Relaxed surfaces of Mn3N4 (Pnma)

Miller indices refer to the conventional cell with roughly a = 9.8 Å, b = 5.7 Å, c = 4.7 Å. A slab's termination, or an adsorbate's site, needn't be the most stable one. Unless it was free, the lattice is the bulk crystal's, which may come from another functional.

A (121) slab with N added as an adsorbate (48 Mn and 65 N atoms, net moment 3.5 μB), relaxed in RPBE with the first 75 atoms held:
113
Lattice="4.0353 10.3178 0 -11.0859 0 0 0 0 24.2244" pbc="T T F"
N -6.641 3.759 5.953
N -3.465 0.275 6.385
N -6.332 0.933 6.513
N -0.435 1.307 6.471
Mn 0.64 6.145 6.867
N 1.321 7.767 6.939
N -4.059 8.178 6.877
Mn -6.867 2.525 7.048
Mn -2.851 9.569 7.022
Mn -5.361 4.568 7.069
N -1.446 8.573 7.147
Mn -2.026 0.9 7.184
N -7.087 8.643 7.189
Mn -4.56 1.535 7.343
Mn -8.113 6.972 7.413
Mn -2.535 7.032 7.433
N -3.518 5.178 7.496
N 2.01 5.29 7.527
Mn -10.323 1.828 7.575
N -6.306 6.115 7.628
Mn -5.643 7.785 7.591
N -0.953 5.911 7.7
Mn 0.337 9.19 7.805
N -2.809 2.329 7.95
N -8.467 2.426 7.965
Mn -1.831 4.121 7.996
N -5.566 3.054 8.223
N -0.02 3.316 8.381
N 2.028 10.063 8.601
N -4.573 0.409 8.809
N -3.482 10.008 8.755
N -10.359 0.592 8.989
Mn -9.311 4.018 9
Mn -7.31 9.159 9.097
N -8.139 7.367 9.236
Mn -3.416 5.573 9.288
N -2.74 7.254 9.282
N -5.551 8.125 9.382
N 0.032 8.089 9.538
Mn -8.588 1.224 9.555
Mn -6.142 0.3 9.724
Mn -2.959 1.133 9.655
Mn -1.011 6.349 9.701
Mn -6.521 6.368 9.65
Mn 0.156 2.148 9.795
N -7.506 4.581 9.855
N -2.024 4.618 9.907
N -4.951 5.286 10.119
N 0.75 5.441 10.108
Mn 1.387 7.107 10.133
Mn -5.8 3.479 10.233
Mn -3.789 8.685 10.27
N -6.823 1.777 10.462
N -1.412 1.83 10.563
N -3.992 2.614 10.649
N -9.466 2.706 10.59
N 3.436 9.381 11.134
N -2.038 9.472 11.076
N -4.618 10.256 11.161
N 0.792 10.31 11.263
Mn -2.241 3.401 11.454
Mn -0.231 8.607 11.491
Mn -7.418 4.979 11.592
N -6.78 6.645 11.616
N -1.08 6.801 11.605
N -4.006 7.469 11.818
N 1.476 7.506 11.87
Mn -6.187 9.939 11.929
Mn -3.924 1.468 12.001
Mn -5.019 5.737 12.024
Mn -7.107 0.636 12.07
Mn 0.49 5.718 12.074
Mn -1.478 0.545 12.17
N -6.062 3.997 12.186
N -0.479 3.962 12.342
N -3.295 4.833 12.439
Mn -2.617 6.511 12.439
N -8.947 4.742 12.486
Mn -9.784 2.947 12.637
N 0.3 1.18 12.736
Mn -7.779 8.132 12.659
N -5.488 1.336 12.91
N -2.543 2.073 12.968
N -8.056 2.017 13.115
N -6.009 8.767 13.337
N -0.465 9.014 13.493
Mn -4.206 7.955 13.726
N 2.438 9.644 13.755
N -3.225 9.747 13.762
Mn -6.332 2.853 13.91
N -5.075 6.2 14.038
Mn -0.386 4.296 14.122
N 0.264 5.961 14.096
Mn -6.793 10.262 14.147
N -7.987 6.821 14.184
N -2.508 6.903 14.228
Mn -3.514 5.055 14.301
Mn -5.512 0.204 14.372
Mn -8.029 0.862 14.532
Mn -9.002 5.113 14.454
N -4.573 3.494 14.574
N 1.076 3.455 14.555
Mn -3.151 2.505 14.715
N -7.342 4.209 14.734
Mn -0.676 7.51 14.655
Mn 0.829 9.558 14.668
N -1.947 3.922 14.844
Mn -6.59 5.755 14.964
N -9.616 0.468 15.243
N -3.755 0.823 15.198
N -6.586 1.471 15.335
N -8.238 6.678 15.447
N 0.574 8.342 15.775

A (121) slab with N added as an adsorbate (48 Mn and 65 N atoms, net moment 1.3 μB), relaxed in RPBE with the first 75 atoms held:
113
Lattice="4.0353 10.3178 0 -11.0859 0 0 0 0 24.2244" pbc="T T F"
N -6.641 3.759 5.953
N -3.465 0.275 6.385
N -6.332 0.933 6.513
N -0.435 1.307 6.471
Mn 0.64 6.145 6.867
N 1.321 7.767 6.939
N -4.059 8.178 6.877
Mn -6.867 2.525 7.048
Mn -2.851 9.569 7.022
Mn -5.361 4.568 7.069
N -1.446 8.573 7.147
Mn -2.026 0.9 7.184
N -7.087 8.643 7.189
Mn -4.56 1.535 7.343
Mn -8.113 6.972 7.413
Mn -2.535 7.032 7.433
N -3.518 5.178 7.496
N 2.01 5.29 7.527
Mn -10.323 1.828 7.575
N -6.306 6.115 7.628
Mn -5.643 7.785 7.591
N -0.953 5.911 7.7
Mn 0.337 9.19 7.805
N -2.809 2.329 7.95
N -8.467 2.426 7.965
Mn -1.831 4.121 7.996
N -5.566 3.054 8.223
N -0.02 3.316 8.381
N 2.028 10.063 8.601
N -4.573 0.409 8.809
N -3.482 10.008 8.755
N -10.359 0.592 8.989
Mn -9.311 4.018 9
Mn -7.31 9.159 9.097
N -8.139 7.367 9.236
Mn -3.416 5.573 9.288
N -2.74 7.254 9.282
N -5.551 8.125 9.382
N 0.032 8.089 9.538
Mn -8.588 1.224 9.555
Mn -6.142 0.3 9.724
Mn -2.959 1.133 9.655
Mn -1.011 6.349 9.701
Mn -6.521 6.368 9.65
Mn 0.156 2.148 9.795
N -7.506 4.581 9.855
N -2.024 4.618 9.907
N -4.951 5.286 10.119
N 0.75 5.441 10.108
Mn 1.387 7.107 10.133
Mn -5.8 3.479 10.233
Mn -3.789 8.685 10.27
N -6.823 1.777 10.462
N -1.412 1.83 10.563
N -3.992 2.614 10.649
N -9.466 2.706 10.59
N 3.436 9.381 11.134
N -2.038 9.472 11.076
N -4.618 10.256 11.161
N 0.792 10.31 11.263
Mn -2.241 3.401 11.454
Mn -0.231 8.607 11.491
Mn -7.418 4.979 11.592
N -6.78 6.645 11.616
N -1.08 6.801 11.605
N -4.006 7.469 11.818
N 1.476 7.506 11.87
Mn -6.187 9.939 11.929
Mn -3.924 1.468 12.001
Mn -5.019 5.737 12.024
Mn -7.107 0.636 12.07
Mn 0.49 5.718 12.074
Mn -1.478 0.545 12.17
N -6.062 3.997 12.186
N -0.479 3.962 12.342
N -3.305 4.817 12.437
Mn -2.623 6.498 12.42
N -8.976 4.728 12.491
Mn -9.804 2.931 12.628
N 0.296 1.18 12.729
Mn -7.804 8.052 12.718
N -5.492 1.335 12.927
N -2.543 2.077 12.964
N -8.059 2.019 13.125
N -6.014 8.769 13.343
N -0.403 9.027 13.583
Mn -4.23 7.955 13.714
N -3.231 9.745 13.776
N 2.479 9.695 13.815
Mn -6.366 2.877 13.928
N -5.119 6.16 14
Mn -0.382 4.306 14.131
N 0.297 5.979 14.137
Mn -6.775 10.266 14.133
N -8.033 6.798 14.223
N -2.611 6.874 14.245
Mn -3.524 5.044 14.282
Mn -9.009 5.107 14.318
Mn -5.563 0.202 14.391
Mn -8.051 0.866 14.549
N 1.062 3.436 14.535
Mn -0.814 7.478 14.471
N -4.58 3.5 14.594
Mn -3.156 2.519 14.706
Mn 0.92 9.616 14.717
N -1.962 3.932 14.839
N -7.351 4.306 14.796
Mn -6.677 5.921 14.878
N -3.729 0.816 15.207
N -9.659 0.45 15.271
N -6.597 1.482 15.352
N 1.341 8.679 16.269
N 1.572 8.217 17.273

A (121) slab with H added as an adsorbate (1 H, 48 Mn and 64 N atoms, net moment 2.4 μB), relaxed in RPBE with the first 56 atoms held:
113
Lattice="4.0353 10.3178 0 -11.0859 0 0 0 0 24.2244" pbc="T T F"
N -6.641 3.759 5.953
N -3.465 0.275 6.385
N -6.332 0.933 6.513
N -0.435 1.307 6.471
Mn 0.64 6.145 6.867
N 1.321 7.767 6.939
N -4.059 8.178 6.877
Mn -6.867 2.525 7.048
Mn -2.851 9.569 7.022
Mn -5.361 4.568 7.069
N -1.446 8.573 7.147
Mn -2.026 0.9 7.184
N -7.087 8.643 7.189
Mn -4.56 1.535 7.343
Mn -8.113 6.972 7.413
Mn -2.535 7.032 7.433
N -3.518 5.178 7.496
N 2.01 5.29 7.527
Mn -10.323 1.828 7.575
N -6.306 6.115 7.628
Mn -5.643 7.785 7.591
N -0.953 5.911 7.7
Mn 0.337 9.19 7.805
N -2.809 2.329 7.95
N -8.467 2.426 7.965
Mn -1.831 4.121 7.996
N -5.566 3.054 8.223
N -0.02 3.316 8.381
N 2.028 10.063 8.601
N -4.573 0.409 8.809
N -3.482 10.008 8.755
N -10.359 0.592 8.989
Mn -9.311 4.018 9
Mn -7.31 9.159 9.097
N -8.139 7.367 9.236
Mn -3.416 5.573 9.288
N -2.74 7.254 9.282
N -5.551 8.125 9.382
N 0.032 8.089 9.538
Mn -8.588 1.224 9.555
Mn -6.142 0.3 9.724
Mn -2.959 1.133 9.655
Mn -1.011 6.349 9.701
Mn -6.521 6.368 9.65
Mn 0.156 2.148 9.795
N -7.506 4.581 9.855
N -2.024 4.618 9.907
N -4.951 5.286 10.119
N 0.75 5.441 10.108
Mn 1.387 7.107 10.133
Mn -5.8 3.479 10.233
Mn -3.789 8.685 10.27
N -6.823 1.777 10.462
N -1.412 1.83 10.563
N -3.992 2.614 10.649
N -9.466 2.706 10.59
N 3.422 9.377 11.127
N -2.041 9.47 11.074
N -4.611 10.257 11.155
N 0.785 10.311 11.265
Mn -2.241 3.403 11.454
Mn -0.233 8.606 11.488
Mn -7.42 4.982 11.591
N -6.779 6.647 11.613
N -1.08 6.799 11.605
N -4.002 7.473 11.823
N 1.471 7.503 11.869
Mn -6.191 9.936 11.905
Mn -3.933 1.47 12.002
Mn -5.016 5.742 12.023
Mn -7.115 0.643 12.081
Mn 0.49 5.715 12.073
Mn -1.483 0.546 12.163
N -6.061 4.002 12.191
N -0.475 3.959 12.343
N -3.284 4.84 12.442
Mn -2.611 6.521 12.448
N -8.977 4.715 12.494
Mn -9.803 2.923 12.634
N 0.29 1.17 12.722
Mn -7.808 8.062 12.715
N -5.494 1.359 12.923
N -2.55 2.076 12.966
N -8.059 2.027 13.115
N -6.013 8.767 13.322
N -0.469 9.03 13.511
Mn -4.198 7.974 13.733
N 2.438 9.664 13.774
N -3.245 9.774 13.791
Mn -6.374 2.925 13.898
N -5.067 6.177 14.026
Mn -0.383 4.295 14.133
N 0.281 5.967 14.1
Mn -6.814 10.241 14.12
N -8.048 6.79 14.187
N -2.508 6.92 14.24
Mn -8.999 5.107 14.316
Mn -3.494 5.055 14.295
Mn -5.5 0.194 14.369
N 1.062 3.431 14.543
Mn -8.129 0.874 14.568
N -4.574 3.509 14.579
Mn -3.162 2.512 14.707
Mn -0.661 7.515 14.658
Mn 0.844 9.553 14.695
N -7.345 4.315 14.815
N -1.959 3.913 14.852
Mn -6.668 5.952 14.853
N -3.749 0.815 15.219
N -9.703 0.415 15.285
N -6.572 1.525 15.375
N 0.602 8.313 15.788
H -6.453 1.813 16.349

A (121) slab with H added as an adsorbate (1 H, 48 Mn and 64 N atoms, net moment 2.2 μB), relaxed in RPBE with the first 56 atoms held:
113
Lattice="4.0353 10.3178 0 -11.0859 0 0 0 0 24.2244" pbc="T T F"
N -6.641 3.759 5.953
N -3.465 0.275 6.385
N -6.332 0.933 6.513
N -0.435 1.307 6.471
Mn 0.64 6.145 6.867
N 1.321 7.767 6.939
N -4.059 8.178 6.877
Mn -6.867 2.525 7.048
Mn -2.851 9.569 7.022
Mn -5.361 4.568 7.069
N -1.446 8.573 7.147
Mn -2.026 0.9 7.184
N -7.087 8.643 7.189
Mn -4.56 1.535 7.343
Mn -8.113 6.972 7.413
Mn -2.535 7.032 7.433
N -3.518 5.178 7.496
N 2.01 5.29 7.527
Mn -10.323 1.828 7.575
N -6.306 6.115 7.628
Mn -5.643 7.785 7.591
N -0.953 5.911 7.7
Mn 0.337 9.19 7.805
N -2.809 2.329 7.95
N -8.467 2.426 7.965
Mn -1.831 4.121 7.996
N -5.566 3.054 8.223
N -0.02 3.316 8.381
N 2.028 10.063 8.601
N -4.573 0.409 8.809
N -3.482 10.008 8.755
N -10.359 0.592 8.989
Mn -9.311 4.018 9
Mn -7.31 9.159 9.097
N -8.139 7.367 9.236
Mn -3.416 5.573 9.288
N -2.74 7.254 9.282
N -5.551 8.125 9.382
N 0.032 8.089 9.538
Mn -8.588 1.224 9.555
Mn -6.142 0.3 9.724
Mn -2.959 1.133 9.655
Mn -1.011 6.349 9.701
Mn -6.521 6.368 9.65
Mn 0.156 2.148 9.795
N -7.506 4.581 9.855
N -2.024 4.618 9.907
N -4.951 5.286 10.119
N 0.75 5.441 10.108
Mn 1.387 7.107 10.133
Mn -5.8 3.479 10.233
Mn -3.789 8.685 10.27
N -6.823 1.777 10.462
N -1.412 1.83 10.563
N -3.992 2.614 10.649
N -9.466 2.706 10.59
N 3.435 9.381 11.134
N -2.036 9.471 11.072
N -4.618 10.255 11.16
N 0.794 10.31 11.263
Mn -2.247 3.4 11.453
Mn -0.228 8.605 11.487
Mn -7.421 4.983 11.592
N -6.78 6.649 11.613
N -1.077 6.8 11.602
N -4.007 7.467 11.816
N 1.476 7.507 11.87
Mn -6.187 9.941 11.93
Mn -3.925 1.467 12.003
Mn -5.022 5.739 12.02
Mn -7.106 0.632 12.068
Mn 0.497 5.724 12.063
Mn -1.479 0.545 12.167
N -6.066 4 12.19
N -0.486 3.969 12.332
N -3.295 4.835 12.444
Mn -2.613 6.513 12.437
N -8.981 4.72 12.499
Mn -9.804 2.926 12.617
N 0.293 1.179 12.739
Mn -7.804 8.074 12.72
N -5.493 1.365 12.919
N -2.548 2.079 12.968
N -8.062 2.018 13.123
N -6.01 8.771 13.346
N -0.458 9.02 13.493
Mn -4.196 7.96 13.72
N -3.21 9.736 13.75
N 2.435 9.659 13.764
Mn -6.362 2.897 13.922
N -5.071 6.182 14.027
Mn -0.448 4.318 14.119
N 0.266 5.972 14.093
N -8.052 6.788 14.175
N -2.511 6.918 14.227
Mn -6.796 10.258 14.155
Mn -8.989 5.132 14.318
Mn -3.513 5.062 14.296
Mn -5.503 0.212 14.37
Mn -8.012 0.842 14.522
N 1.077 3.424 14.562
N -4.582 3.513 14.583
Mn -3.175 2.51 14.707
Mn -0.666 7.517 14.652
Mn 0.836 9.557 14.675
N -7.354 4.328 14.823
N -1.972 3.923 14.88
Mn -6.669 5.95 14.854
N -9.603 0.506 15.244
N -3.758 0.818 15.209
N -6.597 1.476 15.339
H -9.904 2.711 15.295
N 0.595 8.32 15.775

A (121) slab with N added as an adsorbate (48 Mn and 65 N atoms, net moment 3.3 μB), relaxed in RPBE with the first 56 atoms held:
113
Lattice="4.0353 10.3178 0 -11.0859 0 0 0 0 24.2244" pbc="T T F"
N -6.641 3.759 5.953
N -3.465 0.275 6.385
N -6.332 0.933 6.513
N -0.435 1.307 6.471
Mn 0.64 6.145 6.867
N 1.321 7.767 6.939
N -4.059 8.178 6.877
Mn -6.867 2.525 7.048
Mn -2.851 9.569 7.022
Mn -5.361 4.568 7.069
N -1.446 8.573 7.147
Mn -2.026 0.9 7.184
N -7.087 8.643 7.189
Mn -4.56 1.535 7.343
Mn -8.113 6.972 7.413
Mn -2.535 7.032 7.433
N -3.518 5.178 7.496
N 2.01 5.29 7.527
Mn -10.323 1.828 7.575
N -6.306 6.115 7.628
Mn -5.643 7.785 7.591
N -0.953 5.911 7.7
Mn 0.337 9.19 7.805
N -2.809 2.329 7.95
N -8.467 2.426 7.965
Mn -1.831 4.121 7.996
N -5.566 3.054 8.223
N -0.02 3.316 8.381
N 2.028 10.063 8.601
N -4.573 0.409 8.809
N -3.482 10.008 8.755
N -10.359 0.592 8.989
Mn -9.311 4.018 9
Mn -7.31 9.159 9.097
N -8.139 7.367 9.236
Mn -3.416 5.573 9.288
N -2.74 7.254 9.282
N -5.551 8.125 9.382
N 0.032 8.089 9.538
Mn -8.588 1.224 9.555
Mn -6.142 0.3 9.724
Mn -2.959 1.133 9.655
Mn -1.011 6.349 9.701
Mn -6.521 6.368 9.65
Mn 0.156 2.148 9.795
N -7.506 4.581 9.855
N -2.024 4.618 9.907
N -4.951 5.286 10.119
N 0.75 5.441 10.108
Mn 1.387 7.107 10.133
Mn -5.8 3.479 10.233
Mn -3.789 8.685 10.27
N -6.823 1.777 10.462
N -1.412 1.83 10.563
N -3.992 2.614 10.649
N -9.466 2.706 10.59
N 3.428 9.379 11.12
N -2.037 9.466 11.069
N -4.618 10.262 11.165
N 0.793 10.311 11.259
Mn -2.241 3.406 11.456
Mn -0.225 8.6 11.486
Mn -7.43 4.98 11.595
N -6.787 6.649 11.616
N -1.068 6.796 11.608
N -4.005 7.462 11.815
N 1.487 7.513 11.869
Mn -6.184 9.945 11.917
Mn -3.91 1.469 12.001
Mn -5.038 5.74 12.044
Mn -7.102 0.631 12.065
Mn 0.513 5.718 12.099
Mn -1.468 0.56 12.157
N -6.071 3.996 12.184
N -0.47 3.964 12.342
N -3.298 4.835 12.442
Mn -2.611 6.509 12.433
N -8.947 4.74 12.509
Mn -9.78 2.944 12.641
N 0.306 1.186 12.727
Mn -7.778 8.142 12.65
N -5.481 1.335 12.902
N -2.532 2.078 12.969
N -8.051 2.014 13.112
N -6.003 8.772 13.324
N -0.462 9.017 13.49
Mn -4.199 7.958 13.723
N 2.445 9.652 13.75
N -3.219 9.747 13.761
Mn -6.33 2.853 13.903
N -5.071 6.204 14.041
Mn -0.381 4.294 14.123
N 0.27 5.961 14.104
Mn -6.788 10.262 14.135
N -7.985 6.824 14.183
N -2.503 6.907 14.223
Mn -3.508 5.057 14.303
Mn -5.504 0.209 14.368
Mn -8.028 0.861 14.53
Mn -8.996 5.106 14.464
N -4.568 3.498 14.569
N 1.084 3.454 14.558
Mn -3.144 2.51 14.713
N -7.339 4.208 14.737
Mn -0.673 7.514 14.654
Mn 0.835 9.565 14.662
N -1.943 3.929 14.847
Mn -6.59 5.76 14.964
N -9.626 0.465 15.237
N -3.75 0.83 15.194
N -6.583 1.47 15.33
N -8.238 6.681 15.444
N 0.586 8.351 15.769

A (121) slab with N added as an adsorbate (48 Mn and 65 N atoms, net moment 1.4 μB), relaxed in RPBE with the first 56 atoms held:
113
Lattice="4.0353 10.3178 0 -11.0859 0 0 0 0 24.2244" pbc="T T F"
N -6.641 3.759 5.953
N -3.465 0.275 6.385
N -6.332 0.933 6.513
N -0.435 1.307 6.471
Mn 0.64 6.145 6.867
N 1.321 7.767 6.939
N -4.059 8.178 6.877
Mn -6.867 2.525 7.048
Mn -2.851 9.569 7.022
Mn -5.361 4.568 7.069
N -1.446 8.573 7.147
Mn -2.026 0.9 7.184
N -7.087 8.643 7.189
Mn -4.56 1.535 7.343
Mn -8.113 6.972 7.413
Mn -2.535 7.032 7.433
N -3.518 5.178 7.496
N 2.01 5.29 7.527
Mn -10.323 1.828 7.575
N -6.306 6.115 7.628
Mn -5.643 7.785 7.591
N -0.953 5.911 7.7
Mn 0.337 9.19 7.805
N -2.809 2.329 7.95
N -8.467 2.426 7.965
Mn -1.831 4.121 7.996
N -5.566 3.054 8.223
N -0.02 3.316 8.381
N 2.028 10.063 8.601
N -4.573 0.409 8.809
N -3.482 10.008 8.755
N -10.359 0.592 8.989
Mn -9.311 4.018 9
Mn -7.31 9.159 9.097
N -8.139 7.367 9.236
Mn -3.416 5.573 9.288
N -2.74 7.254 9.282
N -5.551 8.125 9.382
N 0.032 8.089 9.538
Mn -8.588 1.224 9.555
Mn -6.142 0.3 9.724
Mn -2.959 1.133 9.655
Mn -1.011 6.349 9.701
Mn -6.521 6.368 9.65
Mn 0.156 2.148 9.795
N -7.506 4.581 9.855
N -2.024 4.618 9.907
N -4.951 5.286 10.119
N 0.75 5.441 10.108
Mn 1.387 7.107 10.133
Mn -5.8 3.479 10.233
Mn -3.789 8.685 10.27
N -6.823 1.777 10.462
N -1.412 1.83 10.563
N -3.992 2.614 10.649
N -9.466 2.706 10.59
N 3.42 9.385 11.13
N -2.034 9.47 11.079
N -4.608 10.255 11.155
N -3.248 0.003 11.276
Mn -2.245 3.405 11.451
Mn -0.227 8.607 11.497
Mn -7.419 4.967 11.59
N -6.791 6.636 11.616
N -1.089 6.801 11.624
N -4.033 7.465 11.81
N 1.473 7.507 11.871
Mn -6.188 9.951 11.895
Mn -3.922 1.479 12.015
Mn -5.034 5.728 12.02
Mn -7.104 0.634 12.07
Mn 0.495 5.724 12.078
Mn -1.462 0.571 12.151
N -6.064 3.985 12.185
N -0.477 3.976 12.341
N -3.312 4.819 12.434
Mn -2.641 6.502 12.412
N -8.974 4.733 12.494
Mn -9.801 2.938 12.628
N 0.304 1.19 12.71
Mn -7.807 8.053 12.709
N -5.494 1.335 12.933
N -2.531 2.089 12.963
N -8.058 2.019 13.127
N -6.014 8.777 13.311
N -0.4 9.026 13.585
Mn -4.24 7.959 13.704
N -3.237 9.743 13.775
N 2.488 9.717 13.824
Mn -6.364 2.872 13.935
N -5.131 6.163 14
Mn -0.382 4.313 14.129
N 0.298 5.984 14.136
Mn -6.776 10.266 14.102
N -8.03 6.805 14.23
N -2.62 6.881 14.234
Mn -3.534 5.048 14.279
Mn -9.009 5.109 14.32
Mn -5.568 0.199 14.394
Mn -8.055 0.865 14.549
N 1.063 3.441 14.536
Mn -0.822 7.478 14.47
N -4.575 3.499 14.596
Mn -3.143 2.521 14.71
Mn 0.922 9.625 14.713
N -1.962 3.953 14.839
N -7.351 4.307 14.795
Mn -6.68 5.922 14.882
N -3.742 0.817 15.206
N -9.684 0.446 15.252
N -6.598 1.48 15.354
N 1.347 8.699 16.271
N 1.578 8.249 17.28

A (301) slab with Mn4 beyond the crystal's formula (58 Mn and 72 N atoms, net moment 2.3 μB), relaxed in r2SCAN:
130
Lattice="5.7012 0 0 0 17.3617 0 0 0 26.5156" pbc="T T F"
N 2.86 14.838 7.144
N 5.691 14.838 7.144
Mn 1.425 13.672 7.492
Mn 1.425 4.859 7.582
N 4.276 6.498 7.731
N 4.276 9.247 7.678
N 1.425 6.752 7.825
Mn 2.874 8.098 7.981
Mn 5.678 8.098 7.981
N 1.425 9.268 8.077
Mn 4.276 14.386 8.055
Mn 2.909 16.521 8.088
Mn 5.643 16.521 8.088
N 0.067 1.014 8.316
N 2.784 1.014 8.316
Mn 1.425 2.337 8.28
N 2.891 3.771 8.336
N 5.66 3.771 8.336
Mn 4.276 2.239 8.415
Mn 4.276 5.016 8.461
Mn 4.276 11.041 8.466
N 1.425 16.237 9.143
N 4.276 12.977 9.197
N 4.276 15.875 9.185
N 1.425 13.183 9.402
Mn 1.425 6.769 9.676
N 0.038 7.927 9.855
N 2.812 7.927 9.855
Mn 1.425 9.449 10.008
N 2.852 10.762 9.976
N 5.699 10.762 9.976
Mn 1.425 0.554 10.096
N 4.276 5.302 10.3
Mn 1.425 14.784 10.274
N 4.276 2.604 10.426
Mn 2.876 3.942 10.479
Mn 5.676 3.942 10.479
N 1.425 2.502 10.58
N 1.425 5.203 10.595
Mn 2.861 12.63 10.603
Mn 5.691 12.63 10.603
Mn 4.276 10.508 11.026
Mn 4.276 7.265 11.068
Mn 4.276 15.826 11.235
N 2.905 17.335 11.283
N 5.647 17.335 11.283
Mn 4.276 1.119 11.378
N 0.029 14.467 11.368
N 2.822 14.467 11.368
N 4.276 12.047 11.903
N 1.425 12.339 11.871
N 4.276 8.986 11.992
N 1.425 9.294 12.031
Mn 1.425 2.796 12.36
N 0.032 3.941 12.446
N 2.819 3.941 12.446
N 2.895 6.818 12.492
N 5.657 6.818 12.492
Mn 1.425 5.429 12.58
Mn 1.425 14.039 12.778
Mn 1.425 10.85 12.914
N 4.276 1.398 13.137
N 4.276 16.07 13.135
Mn 0 0 13.258
Mn 2.851 0 13.258
Mn 0 8.681 13.258
Mn 2.851 8.681 13.258
N 1.425 1.292 13.381
N 1.425 15.963 13.379
Mn 4.276 6.512 13.602
Mn 4.276 3.323 13.738
Mn 4.276 11.933 13.936
N 0.045 10.543 14.023
N 2.806 10.543 14.023
N 2.882 13.42 14.07
N 5.669 13.42 14.07
Mn 4.276 14.566 14.156
N 4.276 8.068 14.484
N 1.425 8.375 14.524
N 4.276 5.023 14.645
N 1.425 5.315 14.613
N 2.88 2.895 15.147
N 5.672 2.895 15.147
Mn 1.425 16.243 15.137
N 0.054 0.027 15.232
N 2.796 0.027 15.232
Mn 1.425 1.536 15.281
Mn 1.425 10.096 15.448
Mn 1.425 6.854 15.49
Mn 0.01 4.732 15.913
Mn 2.84 4.732 15.913
N 4.276 12.159 15.92
N 4.276 14.859 15.936
Mn 0.025 13.419 16.036
Mn 2.825 13.419 16.036
N 1.425 14.758 16.09
Mn 4.276 2.577 16.241
N 1.425 12.059 16.216
Mn 4.276 16.807 16.42
N 0.002 6.6 16.539
N 2.849 6.6 16.539
Mn 4.276 7.913 16.507
N 2.889 9.435 16.66
N 5.663 9.435 16.66
Mn 4.276 10.592 16.84
N 4.276 4.179 17.113
N 1.425 1.487 17.331
N 1.425 4.384 17.319
N 4.276 1.125 17.373
Mn 1.425 6.32 18.049
Mn 1.425 12.346 18.054
Mn 1.425 15.122 18.101
N 0.041 13.59 18.18
N 2.81 13.59 18.18
Mn 4.276 15.025 18.236
N 2.917 16.348 18.2
N 5.635 16.348 18.2
Mn 0.058 0.84 18.427
Mn 2.792 0.84 18.427
N 4.276 8.093 18.439
Mn 1.425 2.975 18.46
Mn 0.023 9.264 18.535
Mn 2.827 9.264 18.535
N 4.276 10.61 18.691
N 1.425 8.114 18.838
N 1.425 10.864 18.785
Mn 4.276 12.503 18.934
Mn 4.276 3.69 19.024
N 0.01 2.524 19.372
N 2.841 2.524 19.372

A (301) slab (48 Mn and 64 N atoms, net moment 1.7 μB), relaxed in r2SCAN:
112
Lattice="5.7012 0 0 0 17.3617 0 0 0 25.271" pbc="T T F"
N 1.425 16.211 7.301
N 1.425 13.193 7.389
Mn 1.425 9.426 7.95
N 0.052 10.768 7.947
N 2.799 10.768 7.947
N 0.109 7.811 7.993
N 2.742 7.811 7.993
Mn 1.425 14.779 8.133
Mn 1.425 0.433 8.275
N 4.276 2.723 8.463
N 4.276 5.282 8.535
Mn 0.076 12.58 8.637
Mn 2.774 12.58 8.637
N 1.425 2.487 8.693
Mn 2.934 4.029 8.719
Mn 5.618 4.029 8.719
N 1.425 5.239 8.708
Mn 1.425 7.039 8.848
Mn 4.276 10.471 8.815
Mn 4.276 7.252 8.979
N 0.026 14.485 9.266
N 2.824 14.485 9.266
N 2.98 17.338 9.309
N 5.571 17.338 9.309
Mn 4.276 1.237 9.376
Mn 4.276 15.851 9.356
N 4.276 11.991 9.802
N 1.425 12.349 9.891
N 4.276 9.022 9.957
N 1.425 9.241 10.073
Mn 1.425 2.768 10.429
N 0.037 6.818 10.532
N 2.814 6.818 10.532
N 0.041 3.936 10.612
N 2.81 3.936 10.612
Mn 1.425 14.114 10.712
Mn 1.425 5.369 10.786
Mn 1.425 10.815 10.888
N 4.276 1.434 11.185
N 4.276 16.109 11.193
Mn 2.859 0.045 11.316
Mn 5.693 0.045 11.316
Mn 2.852 8.674 11.273
Mn 5.7 8.674 11.273
N 1.425 15.991 11.397
N 1.425 1.299 11.475
Mn 4.276 6.498 11.562
Mn 4.276 11.919 11.843
Mn 4.276 3.328 11.862
N 0.038 10.535 11.99
N 2.813 10.535 11.99
N 2.881 13.424 11.975
N 5.671 13.424 11.975
Mn 4.276 14.535 12.109
N 4.276 8.043 12.512
N 1.425 8.35 12.553
N 4.276 5.082 12.718
N 1.425 5.389 12.759
Mn 1.425 16.258 13.162
N 0.03 0.008 13.296
N 2.821 0.008 13.296
N 2.889 2.897 13.281
N 5.663 2.897 13.281
Mn 1.425 1.512 13.428
Mn 1.425 10.104 13.409
Mn 1.425 6.934 13.709
N 4.276 12.133 13.796
N 4.276 14.803 13.874
Mn 0.001 4.758 13.998
Mn 2.85 4.758 13.998
Mn 0.008 13.387 13.955
Mn 2.843 13.387 13.955
N 1.425 11.998 14.086
N 1.425 14.685 14.078
Mn 4.276 2.617 14.383
Mn 4.276 8.063 14.485
Mn 4.276 16.68 14.559
N 2.887 6.614 14.739
N 5.665 6.614 14.739
N 2.891 9.496 14.659
N 5.661 9.496 14.659
Mn 4.276 10.664 14.842
N 4.276 4.191 15.198
N 1.425 4.409 15.314
N 4.276 1.083 15.38
N 1.425 1.441 15.469
Mn 1.425 12.195 15.895
Mn 1.425 14.943 15.915
N 0.13 13.456 15.962
N 2.721 13.456 15.962
N 2.877 16.309 16.005
N 5.675 16.309 16.005
Mn 1.425 6.18 16.292
Mn 4.276 6.393 16.423
Mn 1.425 2.961 16.456
Mn 2.927 0.852 16.634
Mn 5.625 0.852 16.634
N 4.276 8.193 16.563
Mn 0.083 9.403 16.552
Mn 2.767 9.403 16.552
N 4.276 10.945 16.578
N 1.425 8.15 16.736
N 1.425 10.709 16.808
Mn 4.276 12.999 16.996
Mn 4.276 16.014 17.138
N 2.902 2.664 17.324
N 5.65 2.664 17.324
Mn 4.276 4.006 17.321
N 2.96 5.621 17.278
N 5.592 5.621 17.278
N 4.276 0.239 17.882
N 4.276 14.583 17.97
